Relaxed structures from a DFT study of TaCl5 (C2/m)

They can include metastable forms and reference structures, such as a clean host or a free molecule. Learned potentials proposed many of the starting structures, and made any amorphous part.

A crystal (TaCl5), relaxed in rev-vdW-DF2:
{"group": "C2/m", "cell": {"a": 18.439, "b": 17.881, "c": 5.855, "beta": 90.54}, "sites": [["Cl", "4i", 0.0518, 0, 0.2268], ["Cl", "4i", 0.1149, 0.5, 0.7064], ["Cl", "4i", 0.2184, 0.5, 0.2597], ["Cl", "8j", 0.0558, 0.1913, 0.2439], ["Cl", "8j", 0.0652, 0.4024, 0.249], ["Cl", "8j", 0.1015, 0.0974, 0.7719], ["Cl", "8j", 0.1111, 0.3089, 0.7251], ["Cl", "8j", 0.2225, 0.3088, 0.2418], ["Cl", "8j", 0.2317, 0.0974, 0.2828], ["Ta", "4g", 0, 0.1103, 0], ["Ta", "8j", 0.1667, 0.3896, 0.4833]]}
